Relaxed structures from a DFT study of the I2 stacking fault on (0001) in a random wurtzite Al0.5In0.5N alloy

They can include metastable forms and reference structures, such as a clean host or a free molecule. Learned potentials proposed many of the starting structures, and made any amorphous part.

The alloy (36 Al, 36 In and 72 N atoms), relaxed in r2SCAN:
144
Lattice="9.9581 -5.7493 0 0 11.4986 0 -1.6597 -0.9582 16.0923" pbc="T T T"
In 5.022 -2.777 0.238
Al 8.338 -2.821 0.249
Al 6.695 0.051 0.226
In 6.764 5.839 0.248
Al 3.333 -0.026 0.323
Al 0.067 -0.048 0.391
Al 9.84 0.023 0.394
In 1.65 2.738 0.376
In 5.005 2.821 0.38
In 8.332 2.895 0.369
In 3.184 5.756 0.418
Al 1.583 8.628 0.444
N 8.351 -2.886 2.144
N 6.806 0.224 2.136
N 3.225 0.093 2.21
N 0.19 -0.132 2.337
N 4.988 -2.879 2.374
N 6.7 5.578 2.363
N -0.102 5.944 2.358
N 1.431 8.529 2.362
N 1.861 2.698 2.517
N 8.269 2.951 2.54
N 4.999 3.106 2.562
N 3.049 5.618 2.577
In 6.718 -1.78 2.942
In 8.394 -4.85 3.045
In 3.2 -1.902 2.975
In 4.979 0.992 3.013
Al 8.262 1.101 3.016
In 0.111 3.864 2.957
In 4.952 6.591 3.021
Al 1.532 6.73 3.008
Al -0.048 9.575 3.048
Al 1.708 0.876 3.053
Al 3.292 3.784 3.124
Al 6.676 3.864 3.102
N 1.636 6.77 4.89
N 1.671 0.865 5.034
N 8.07 1.143 4.976
N 3.198 3.676 5.015
N 6.751 3.945 5.01
N -0.162 9.688 4.964
N 3.303 -1.723 5.096
N 6.721 -1.675 5.074
N 4.935 0.781 5.141
N 0.182 3.707 5.087
N 5.182 6.618 5.131
N 8.335 -4.985 5.215
Al 8.26 2.999 5.645
In -0.111 5.771 5.6
In 8.322 -2.917 5.718
In 5.012 -2.827 5.709
Al 0.038 -0.04 5.69
Al 6.591 0.086 5.704
Al 1.69 2.727 5.654
In 5.046 2.844 5.698
In 3.315 5.708 5.702
In 1.589 8.719 5.723
Al 3.318 0.016 5.764
Al 6.689 5.69 5.759
N 0.169 -0.078 7.612
N 6.492 0.08 7.594
N 1.712 2.635 7.575
N 8.311 3.125 7.624
N 3.391 -0.012 7.736
N 6.472 5.655 7.679
N -0.03 5.765 7.707
N 4.791 -2.982 7.83
N 8.225 -2.907 7.81
N 5.205 2.752 7.834
N 3.459 5.776 7.864
N 1.663 8.845 7.869
Al 1.73 0.85 8.249
Al 0.007 9.657 8.298
In 8.288 -4.916 8.401
Al 3.34 -1.887 8.387
Al 5.018 0.949 8.368
In 8.213 1.06 8.389
In 3.394 3.709 8.416
In 0.046 3.763 8.422
Al 6.633 3.877 8.362
Al 5.008 6.714 8.411
In 1.671 6.778 8.426
In 6.522 -1.876 8.472
N 1.691 0.92 10.127
N -0.045 9.59 10.179
N 3.526 -2.001 10.284
N 5.217 1.024 10.313
N 6.501 3.975 10.295
N 5.136 6.839 10.346
N 1.471 6.556 10.54
N 8.097 -4.693 10.574
N 6.58 -1.881 10.612
N 8.239 0.764 10.551
N 3.492 3.674 10.572
N -0.215 3.837 10.585
In -0.023 0.041 11.038
In 3.426 0.02 11.022
Al 5.119 2.828 11.03
In 8.224 2.876 11.016
In 3.403 5.763 11.048
Al 6.558 5.772 11.044
In 1.692 8.655 11.023
Al 5.023 -2.867 11.089
Al 8.138 -2.845 11.129
Al 6.613 -0.049 11.12
In 1.612 2.815 11.103
Al -0.104 5.673 11.101
N 8.025 -2.822 13.024
N 6.444 -0.121 13.034
N 5.223 2.713 12.991
N 6.432 5.631 12.968
N -0.02 5.733 12.966
N 4.943 -2.851 13.066
N 8.212 2.991 13.131
N 3.367 0.036 13.193
N 0.149 0.12 13.156
N 1.667 2.667 13.23
N 3.491 5.85 13.183
N 1.867 8.801 13.152
In 8.186 -4.846 13.727
Al 6.519 -1.915 13.716
Al 5.003 0.919 13.689
In 3.443 3.772 13.663
Al 6.641 3.839 13.683
In 1.662 6.752 13.748
Al 5.027 6.786 13.671
Al 3.413 -1.815 13.757
Al 1.744 0.882 13.796
In 8.198 0.926 13.752
In -0.109 3.76 13.766
In 0.04 9.616 13.875
N 5.17 -4.616 15.567
N 5.043 0.848 15.594
N 6.868 3.9 15.604
N 6.621 -1.89 15.721
N 3.362 -1.685 15.708
N 1.673 0.749 15.677
N 3.306 3.872 15.79
N 8.138 -4.943 15.898
N -0.279 3.829 15.912
N -1.525 6.605 15.896
N 1.483 6.844 15.897
N 0.025 9.546 16.018

The alloy (36 Al, 36 In and 72 N atoms), relaxed in r2SCAN:
144
Lattice="9.9581 -5.7493 0 0 11.4986 0 0 1.9164 16.0977" pbc="T T T"
In 8.402 -2.787 0.244
In 6.651 0.107 0.19
Al 4.979 2.851 0.3
Al 8.314 2.939 0.271
Al 0.005 5.759 0.305
In 4.876 8.661 0.331
Al 3.292 0.004 0.365
Al 1.776 2.804 0.393
In 3.282 5.644 0.408
In 6.673 5.783 0.356
In 0.026 11.456 0.416
Al 1.56 8.637 0.467
N 4.865 2.949 2.194
N 8.434 3.11 2.174
N 0.025 5.691 2.193
N 3.127 -0.1 2.301
N 6.63 -0.009 2.325
N 1.886 2.72 2.337
N 8.338 -3.059 2.356
N 1.558 8.809 2.41
N 3.506 5.578 2.544
N 6.653 6.005 2.543
N 4.723 8.505 2.506
N 9.931 5.806 2.576
In 8.353 1.087 2.94
In 6.61 -2.024 3.015
Al 1.634 0.93 3.034
In 4.863 0.972 2.98
In 0.102 3.721 3.042
In 6.603 3.89 2.998
In 1.741 6.717 2.984
Al 3.21 9.606 2.985
Al 3.371 3.747 3.058
Al 9.91 3.964 3.051
Al 4.945 6.677 3.107
Al 8.333 6.733 3.107
N 3.317 9.65 4.87
N 1.512 1.054 4.957
N 3.337 3.739 5.036
N 9.73 4.013 4.997
N 4.859 6.565 5.003
N 8.412 6.82 5.012
N 6.849 -1.998 5.125
N 4.969 1.151 5.098
N 8.374 1.196 5.074
N 6.589 3.663 5.132
N 1.836 6.58 5.109
N 0.044 3.627 5.215
Al 3.354 5.603 5.648
Al 9.924 5.873 5.643
In 1.563 8.652 5.589
In 6.672 0.048 5.726
In 3.258 0.091 5.731
Al 1.706 2.829 5.69
Al 8.245 2.96 5.703
In 0.015 5.698 5.717
In 6.703 5.722 5.696
In 4.985 8.59 5.705
Al 8.352 -2.934 5.759
Al 4.981 2.892 5.764
N 1.835 2.795 7.613
N 8.148 2.956 7.594
N 3.377 5.506 7.567
N 0.014 11.753 7.622
N 8.132 -2.964 7.679
N 5.053 2.86 7.731
N 1.629 8.644 7.696
N 6.451 -0.105 7.845
N 9.882 -0.036 7.814
N 6.868 5.629 7.832
N 3.327 0.218 7.878
N 5.122 8.656 7.863
Al 3.398 3.724 8.249
Al 1.666 1.033 8.299
In 9.953 -2.046 8.405
Al 6.67 -1.909 8.42
Al 5.003 0.995 8.397
Al 6.672 3.824 8.366
In 9.872 3.938 8.384
In 1.711 6.64 8.406
In 5.053 6.585 8.403
Al 8.294 6.757 8.361
In 3.328 9.644 8.428
In 8.183 1.005 8.478
N 3.371 3.793 10.128
N 1.608 0.965 10.178
N 5.187 0.888 10.297
N 6.862 3.903 10.305
N 8.16 6.861 10.295
N 6.795 -1.785 10.358
N 9.894 3.649 10.549
N 5.145 6.551 10.547
N 3.12 9.413 10.54
N 9.77 -1.823 10.581
N 8.238 1.006 10.622
N 1.455 6.716 10.566
In 3.348 0.015 10.992
In 1.664 2.913 11.037
Al 6.768 5.711 11.006
In 9.876 5.757 11.028
In 5.054 8.627 11.048
Al 8.223 -2.845 11.06
Al 6.68 0.008 11.092
Al 9.813 0.039 11.102
In 5.09 2.903 11.07
Al 8.261 2.852 11.116
In 3.277 5.689 11.104
Al 1.54 8.544 11.112
N 6.868 5.606 12.939
N 8.108 -2.97 13.006
N 9.713 0.07 12.978
N 8.077 2.807 13.03
N 1.597 8.595 12.989
N 6.606 0.02 13.076
N 3.523 0.126 13.105
N 9.858 5.889 13.148
N 1.871 2.981 13.156
N 3.343 5.533 13.224
N 5.127 8.694 13.179
N 5.036 2.909 13.267
Al 8.205 0.993 13.625
Al 6.65 -1.854 13.681
In 9.917 -1.943 13.674
Al 5.037 1.019 13.743
Al 6.656 3.865 13.723
In 5.114 6.627 13.693
Al 8.259 6.71 13.679
In 1.727 0.976 13.843
In 9.836 3.827 13.788
In 1.57 6.606 13.788
In 3.3 9.599 13.757
Al 3.415 3.777 13.881
N 8.454 1.126 15.539
N 6.644 -1.838 15.573
N 8.323 6.596 15.595
N 4.824 1.086 15.658
N 6.665 4.083 15.677
N 3.369 3.787 15.826
N 0.242 3.862 15.816
N 4.997 6.542 15.821
N 1.487 6.547 15.945
N 3.047 9.597 15.909
N 9.928 3.84 15.972
N 1.812 12.334 15.965

The alloy (36 Al, 36 In and 72 N atoms), relaxed in r2SCAN:
144
Lattice="9.9581 -5.7493 0 0 11.4986 0 1.6597 -0.9582 16.0991" pbc="T T T"
In 8.289 -2.743 0.23
Al 6.634 0.02 0.219
Al 4.943 -2.84 0.319
In 0.047 0.02 0.286
Al 9.976 0.017 0.327
Al 1.719 2.857 0.315
In 8.269 2.895 0.35
In 6.509 5.834 0.34
Al 3.451 -0.044 0.374
In 4.953 2.764 0.352
Al 3.233 5.767 0.451
In 1.72 8.572 0.48
N 6.532 0.117 2.128
N 10.106 0.185 2.224
N 1.75 2.799 2.201
N 3.564 -0.138 2.322
N 4.788 8.545 2.272
N 8.281 -2.87 2.363
N 9.985 5.551 2.395
N 3.23 5.949 2.399
N 5.185 2.713 2.492
N 8.307 3.122 2.536
N 6.383 5.645 2.51
N 1.643 8.675 2.622
In 6.515 -1.861 2.955
In 10.048 -1.834 2.954
In 1.768 0.83 3.042
Al 5.041 0.893 3.034
In 8.277 1.004 2.996
In 3.437 3.861 2.977
In 8.265 6.609 3.031
Al 4.873 6.752 2.978
Al 3.302 9.566 3.036
Al 6.611 3.808 3.095
Al 9.989 3.844 3.125
Al 1.619 6.826 3.072
N 4.978 6.786 4.864
N 3.178 -1.813 4.959
N 5.002 0.874 5.021
N 6.519 3.69 4.991
N 10.068 3.937 5.026
N 1.44 6.881 5.014
N 8.509 -4.874 5.137
N 6.627 -1.71 5.078
N 10.044 -1.688 5.086
N 8.254 0.786 5.131
N 3.509 3.71 5.101
N 1.706 0.748 5.216
Al 5.019 2.732 5.646
In 3.234 5.778 5.596
Al 1.631 8.747 5.646
In 4.926 -2.775 5.726
In 8.326 -2.822 5.712
Al 3.371 -0.042 5.69
Al 9.911 0.08 5.707
In 1.691 2.819 5.714
In 8.359 2.843 5.7
In 6.642 5.714 5.701
Al 6.642 0.023 5.76
Al 10.013 5.687 5.764
N 3.495 -0.078 7.617
N 9.807 0.081 7.6
N 5.036 2.632 7.563
N 1.674 8.879 7.63
N 6.713 -0.014 7.728
N 9.794 5.659 7.685
N 3.294 5.769 7.703
N 8.107 -2.979 7.831
N 1.594 2.841 7.809
N 8.526 2.752 7.835
N 4.989 -2.653 7.871
N 6.782 5.777 7.857
Al 5.059 0.851 8.246
Al 3.329 -1.845 8.3
Al 8.327 -4.782 8.411
Al 6.663 -1.882 8.395
In 1.65 0.837 8.407
Al 8.329 0.948 8.37
In 6.71 3.707 8.404
In 3.375 3.766 8.415
Al 9.95 3.88 8.369
In 1.577 6.812 8.386
In 4.994 6.776 8.424
In 9.844 -1.879 8.465
N 5.029 0.921 10.122
N 3.277 9.574 10.183
N 8.45 -4.656 10.343
N 6.849 -1.998 10.293
N 8.511 1.024 10.311
N 9.804 3.985 10.313
N 6.794 3.664 10.545
N 4.796 6.543 10.532
N 9.898 -1.875 10.605
N 1.459 1.072 10.593
N 3.119 3.849 10.573
N 1.601 6.526 10.559
In 5.021 -2.869 11.018
In 3.31 0.04 11
Al 8.405 2.826 11.028
In 6.725 5.739 11.035
In 1.572 8.641 11.029
Al 8.347 -2.871 11.093
In 6.734 0.008 11.066
Al 9.917 -0.035 11.094
In 4.931 2.809 11.115
Al 1.515 2.941 11.124
Al 3.223 5.678 11.11
Al 9.868 5.793 11.059
N 9.728 -0.087 12.987
N 8.476 2.71 12.986
N 1.421 3.011 13.017
N 3.307 5.747 12.983
N 9.745 5.682 13
N 8.282 -2.865 13.081
N 5.205 -2.768 13.141
N 3.482 0.105 13.107
N 6.823 5.785 13.15
N 4.979 2.631 13.236
N 1.531 8.783 13.162
N 6.651 -0.019 13.258
In 1.592 0.967 13.629
Al 8.288 -4.722 13.71
Al 9.846 -1.856 13.678
Al 8.286 0.908 13.689
Al 9.872 3.863 13.659
In 1.529 6.692 13.695
In 3.396 -1.891 13.801
Al 6.731 -1.898 13.8
Al 5.024 0.858 13.85
In 3.258 3.781 13.827
In 6.713 3.751 13.753
In 5.031 6.697 13.783
N 8.143 -4.625 15.632
N 8.299 0.819 15.588
N 9.881 3.9 15.558
N 9.969 -1.666 15.654
N 6.69 -1.931 15.763
N 4.85 0.791 15.771
N 1.807 1.098 15.771
N 1.692 6.576 15.823
N 3.558 -1.887 15.918
N 6.384 3.852 15.903
N 5.132 6.59 15.925
N 3.3 3.824 16

The alloy (36 Al, 36 In and 72 N atoms), relaxed in r2SCAN:
144
Lattice="9.9581 -5.7493 0 0 11.4986 0 0 -1.9164 16.1013" pbc="T T T"
In 8.386 -4.748 0.245
In 6.641 -1.81 0.151
Al 4.918 0.892 0.282
Al 8.336 0.88 0.311
In 3.312 3.81 0.337
Al 0.049 3.984 0.331
In 4.935 6.789 0.286
In 0.026 9.536 0.341
Al 3.228 -1.806 0.397
Al 1.75 1.014 0.365
In 6.694 3.647 0.351
Al 1.603 6.759 0.46
N 4.78 1.021 2.245
N 0.049 4.127 2.25
N 6.584 -1.883 2.253
N 3.078 -1.79 2.333
N 1.796 0.918 2.272
N 8.422 1.029 2.261
N 8.33 -4.816 2.367
N 1.673 6.747 2.423
N 4.841 6.654 2.423
N 6.662 3.509 2.514
N 9.924 3.607 2.472
N 3.535 3.962 2.484
In 4.851 -2.803 3.012
In 8.344 -2.77 2.981
Al 3.289 0.01 3.002
In 6.602 0.1 2.98
Al 4.945 2.799 3.019
In 1.722 2.931 2.968
In 6.61 5.614 3.019
Al 3.293 5.782 3.005
Al 0.002 5.895 2.986
Al 1.612 8.609 3.035
In 0.082 -0.109 3.085
Al 8.341 2.784 3.058
N 4.85 2.683 4.931
N 3.328 5.795 4.893
N 3.32 -0.064 5.004
N 9.749 0.192 4.956
N 8.414 2.942 4.981
N 1.512 8.715 4.964
N 4.974 -2.672 5.13
N 8.364 -2.648 5.111
N 6.592 -0.155 5.121
N 1.829 2.743 5.098
N 6.847 5.638 5.135
N 0.036 -0.22 5.253
In 1.558 4.816 5.586
In 6.663 -3.81 5.737
Al 1.708 -1.005 5.696
Al 8.246 -0.866 5.689
Al 3.345 1.772 5.652
In 0.014 1.858 5.726
In 6.694 1.889 5.707
Al 9.93 2.031 5.658
In 4.989 4.705 5.694
In 3.262 7.75 5.726
Al 4.98 -0.923 5.757
Al 8.349 4.697 5.759
N 1.844 -1.039 7.616
N 8.149 -0.874 7.585
N 3.383 1.678 7.568
N 0.012 7.916 7.629
N 5.053 -0.967 7.732
N 8.13 4.68 7.684
N 1.624 4.806 7.691
N 9.887 -3.869 7.82
N 6.863 1.792 7.841
N 6.449 -3.952 7.852
N 5.127 4.799 7.854
N 3.327 7.882 7.875
Al 3.401 -0.106 8.253
Al 1.669 8.696 8.299
In 9.948 -5.881 8.393
Al 5.003 -2.843 8.392
Al 6.672 -0.015 8.367
In 9.871 0.099 8.386
In 5.055 2.74 8.436
In 1.712 2.807 8.409
Al 8.292 2.912 8.378
Al 6.669 5.742 8.421
In 3.335 5.807 8.397
In 8.182 -2.832 8.468
N 3.367 -0.033 10.131
N 1.604 8.635 10.178
N 5.188 -2.955 10.293
N 6.862 0.053 10.309
N 8.155 3.011 10.318
N 6.793 5.872 10.363
N 9.89 -0.192 10.547
N 3.126 5.589 10.503
N 9.759 -5.645 10.569
N 8.238 -2.841 10.612
N 5.152 2.707 10.585
N 1.46 2.889 10.567
In 1.642 -0.907 11.02
Al 6.771 1.844 11.038
In 9.883 1.915 11.033
In 5.043 4.799 11.04
In 3.344 7.679 10.984
Al 6.682 -3.828 11.097
Al 9.816 -3.788 11.106
Al 8.262 -1.005 11.113
In 5.081 -0.945 11.059
In 3.269 1.855 11.121
Al 1.556 4.725 11.088
Al 8.23 4.819 11.061
N 1.639 4.818 12.95
N 9.739 -3.728 12.993
N 8.086 -1.079 13.021
N 6.869 1.696 12.993
N 8.131 4.693 13.002
N 6.606 -3.815 13.101
N 1.831 -0.802 13.13
N 3.493 7.821 13.097
N 5.002 -0.956 13.247
N 3.338 1.72 13.25
N 9.861 2.039 13.159
N 5.113 4.88 13.167
In 9.915 -5.714 13.732
Al 8.222 -2.86 13.683
In 9.837 -0.041 13.741
In 5.133 2.805 13.66
Al 8.256 2.859 13.67
Al 6.66 5.791 13.661
Al 5.002 -2.824 13.773
Al 3.398 -0.057 13.843
Al 6.644 -0.111 13.753
In 1.594 2.867 13.783
In 3.305 5.818 13.79
In 1.707 8.704 13.82
N 6.672 5.789 15.532
N 8.48 -2.794 15.636
N 8.299 2.848 15.56
N 4.769 -2.816 15.712
N 6.649 -0.309 15.712
N 3.356 -0.149 15.746
N 5.048 2.857 15.772
N 1.738 -2.713 15.94
N 9.934 -0.184 15.884
N 0.253 0.206 15.916
N 1.581 3.051 15.928
N 3.068 5.936 15.953

The alloy (36 Al, 36 In and 72 N atoms), relaxed in r2SCAN:
144
Lattice="9.9581 -5.7493 0 0 11.4986 0 1.6597 0.9582 16.1039" pbc="T T T"
In 6.654 -1.827 0.229
Al 8.29 0.893 0.196
Al 9.973 -1.836 0.291
Al 4.907 0.912 0.273
In 3.252 3.765 0.34
In 8.376 6.686 0.335
In 4.993 6.808 0.317
Al 3.31 -1.836 0.421
Al 1.72 0.959 0.374
In 6.629 3.704 0.35
Al 1.621 6.807 0.391
In 0.044 9.565 0.366
N 8.223 0.986 2.068
N 9.935 -1.906 2.18
N 4.739 1.064 2.245
N 1.621 0.769 2.285
N 1.728 6.994 2.299
N 6.493 -1.973 2.367
N 3.351 9.633 2.398
N 3.413 3.745 2.482
N 6.431 3.871 2.501
N 10.092 3.912 2.517
N 8.312 6.402 2.496
N 5.213 6.851 2.471
In 6.519 0.075 2.946
In 9.972 0.104 2.914
In 8.268 -2.979 2.988
Al 3.25 0.007 2.964
In 8.275 2.894 3.044
In 3.412 5.803 2.995
Al 4.96 8.672 2.995
In 1.621 2.762 3.063
Al 4.928 2.831 3.085
Al 6.617 5.691 3.07
Al 10.013 5.71 3.059
Al 1.702 8.758 3.052
N 3.155 0.114 4.911
N 5.002 8.689 4.881
N 6.521 5.585 4.976
N 10.089 5.852 4.979
N 1.49 8.81 5.008
N 8.515 -2.961 5.104
N 6.64 0.212 5.074
N 10.019 0.23 5.057
N 4.98 2.786 5.059
N 3.513 5.632 5.129
N 1.671 2.668 5.235
N 8.265 2.699 5.17
In 3.256 7.696 5.62
In 8.324 -0.916 5.724
In 4.914 -0.844 5.687
Al 3.346 1.879 5.69
Al 9.931 1.998 5.702
Al 5.017 4.645 5.675
In 1.679 4.749 5.701
In 8.376 4.764 5.696
In 6.663 7.609 5.701
Al 1.638 10.667 5.654
Al 10.001 -3.906 5.765
Al 6.64 1.94 5.774
N 3.489 1.839 7.611
N 9.822 1.99 7.596
N 5.047 4.551 7.585
N 1.675 10.798 7.624
N 9.783 -3.936 7.683
N 6.714 1.899 7.739
N 3.299 7.686 7.721
N 8.11 -1.072 7.839
N 4.987 -0.732 7.845
N 8.531 4.665 7.833
N 1.589 4.761 7.8
N 6.79 7.684 7.858
Al 3.33 0.075 8.292
Al 5.056 2.764 8.252
Al 8.33 -2.874 8.422
Al 6.662 0.031 8.388
In 1.646 2.752 8.389
Al 8.339 2.857 8.363
In 6.722 5.62 8.428
In 3.373 5.679 8.414
Al 9.953 5.79 8.372
In 1.58 8.728 8.39
In 5.005 8.7 8.407
In 9.846 0.036 8.476
N 5.022 2.835 10.13
N 3.271 0.004 10.17
N 6.85 -0.087 10.286
N 8.522 2.928 10.308
N 9.815 5.887 10.31
N 8.456 -2.75 10.357
N 4.793 8.466 10.514
N 9.9 0.032 10.619
N 1.461 2.979 10.564
N 6.808 5.582 10.578
N 3.118 5.762 10.573
N 1.595 8.435 10.556
In 5.009 -0.941 10.993
In 3.299 1.96 11.017
Al 8.427 4.723 11.034
In 6.713 7.672 11.043
In 1.587 10.547 11.03
Al 9.889 -3.807 11.056
Al 8.341 -0.958 11.098
In 6.739 1.925 11.052
Al 9.921 1.871 11.115
In 4.928 4.725 11.12
Al 1.52 4.832 11.114
Al 3.221 7.599 11.093
N 9.788 -3.941 12.99
N 9.74 1.798 13.027
N 8.517 4.584 12.988
N 1.439 4.881 13
N 3.307 7.691 12.959
N 8.267 -0.95 13.094
N 5.171 -0.804 13.102
N 3.483 2.053 13.125
N 6.654 1.914 13.238
N 6.797 7.752 13.169
N 1.567 10.678 13.155
N 4.985 4.585 13.252
Al 8.341 -2.835 13.673
Al 9.872 0.002 13.673
Al 8.286 2.784 13.734
In 1.604 2.879 13.728
In 6.771 5.683 13.67
Al 9.912 5.733 13.671
In 1.54 8.602 13.722
Al 6.683 0.048 13.78
In 3.386 0.064 13.834
Al 5.042 2.802 13.839
In 3.245 5.738 13.792
In 4.993 8.687 13.78
N 8.389 -2.834 15.55
N 10.116 0.063 15.615
N 9.951 5.701 15.564
N 6.476 0.062 15.726
N 8.265 2.624 15.677
N 4.977 2.692 15.742
N 6.618 5.758 15.781
N 11.585 2.723 15.87
N 1.882 3.006 15.896
N 4.789 8.801 15.931
N 3.46 0.109 15.955
N 3.195 5.925 15.955

The alloy (36 Al, 36 In and 72 N atoms), relaxed in r2SCAN:
144
Lattice="9.9581 -5.7493 0 0 11.4986 0 -1.6597 0.9582 16.1094" pbc="T T T"
In 6.653 -1.825 0.203
Al 4.946 0.907 0.157
In 8.354 -4.785 0.304
Al 3.287 -1.845 0.332
Al 8.335 0.947 0.273
Al 0.018 3.906 0.324
In 4.94 6.718 0.347
Al 1.66 1.033 0.382
In 6.703 3.701 0.352
In 3.204 3.774 0.365
Al 1.653 6.777 0.393
In 0.028 9.579 0.424
N 4.937 1.011 2.037
N 8.356 1.237 2.206
N 0.094 3.765 2.24
N 3.199 9.534 2.234
N 6.669 -1.916 2.337
N 1.413 1.077 2.325
N 1.872 6.843 2.31
N 8.267 6.468 2.436
N 3.086 3.889 2.522
N 6.792 3.894 2.5
N 4.993 6.42 2.518
N 0.03 9.606 2.607
In 3.227 0.066 2.911
In 6.66 0.133 2.93
In 0.091 5.798 2.906
In 4.937 2.916 3.022
Al 3.278 5.714 3.046
In 4.944 8.532 3.006
Al 1.692 8.649 2.97
In 8.347 -2.988 3.073
Al 1.576 2.863 3.059
Al 8.329 2.979 3.085
Al 6.674 5.687 3.091
Al -0.051 11.489 3.067
N 1.742 8.663 4.859
N -0.152 0.102 4.988
N 3.329 0.206 5.047
N 1.634 2.801 5.041
N 8.123 3.039 5.03
N 0.188 5.622 5.047
N 3.187 5.599 4.958
N 6.761 5.834 5.006
N 5.205 -2.957 5.119
N 6.702 0.24 5.068
N 8.333 -3.082 5.244
N 4.939 2.701 5.154
In -0.034 7.689 5.584
In 8.322 -0.995 5.69
In 1.623 -0.871 5.687
In 5.011 -0.912 5.728
Al 0.034 1.876 5.719
Al 6.601 2.001 5.712
Al 1.688 4.652 5.651
In 5.033 4.761 5.699
Al 8.274 4.904 5.68
In 3.374 7.598 5.728
Al 3.312 1.939 5.751
Al 6.694 7.59 5.764
N 0.171 1.841 7.632
N 6.492 1.991 7.601
N 1.717 4.555 7.566
N 8.308 5.041 7.64
N 3.387 1.898 7.726
N 6.468 7.564 7.686
N -0.012 7.68 7.69
N 4.787 -1.072 7.843
N 8.228 -0.984 7.789
N 1.671 -0.739 7.846
N 5.202 4.665 7.835
N 3.473 7.68 7.879
Al 0.01 0.071 8.292
Al 1.736 2.769 8.25
In 8.283 -2.992 8.393
Al 5.013 -2.873 8.428
Al 3.34 0.032 8.394
Al 5.012 2.857 8.366
In 8.223 2.967 8.377
In 3.393 5.613 8.432
In 0.05 5.682 8.413
Al 6.629 5.789 8.376
In 1.683 8.694 8.411
In 6.525 0.036 8.474
N 1.707 2.842 10.129
N -0.05 11.503 10.168
N 3.528 -0.082 10.297
N 5.201 2.928 10.312
N 6.493 5.889 10.314
N 5.134 -2.747 10.362
N 8.234 2.684 10.541
N 1.472 8.463 10.517
N 8.097 -2.767 10.569
N 6.577 0.034 10.615
N 3.486 5.576 10.577
N -0.206 5.764 10.569
In 1.682 -0.941 10.995
In -0.019 1.959 11.01
Al 5.107 4.724 11.035
In 8.226 4.792 11.025
In 3.394 7.664 11.042
Al 5.024 -0.956 11.104
Al 8.151 -0.912 11.115
In 3.418 1.932 11.062
Al 6.606 1.871 11.113
In 1.604 4.729 11.122
Al -0.105 7.6 11.092
Al 6.565 7.694 11.06
N 8.064 -0.854 12.999
N 6.436 1.801 13.025
N 5.203 4.586 12.986
N 6.456 7.564 12.994
N -0.027 7.691 12.953
N 4.951 -0.951 13.108
N 1.829 -0.8 13.105
N 0.158 2.058 13.118
N 8.209 4.927 13.148
N 1.656 4.59 13.249
N 3.471 7.728 13.168
N 3.339 1.924 13.257
In 8.232 -2.859 13.704
Al 4.999 -2.846 13.689
Al 6.558 0.02 13.701
Al 4.992 2.789 13.732
In 3.451 5.659 13.689
Al 6.601 5.738 13.664
Al 3.359 0.039 13.759
Al 1.708 2.813 13.842
In 8.185 2.86 13.751
In -0.087 5.739 13.786
In 1.671 8.675 13.755
In 0.046 0.081 13.855
N 6.662 5.723 15.547
N 4.995 -2.856 15.576
N 3.152 0.046 15.681
N 6.81 0.101 15.677
N 5.008 2.63 15.666
N 1.639 2.703 15.75
N 3.31 5.672 15.808
N 8.305 2.743 15.903
N -1.478 3.037 15.854
N -0.147 5.922 15.93
N 1.473 8.777 15.896
N 0.108 0.159 15.993
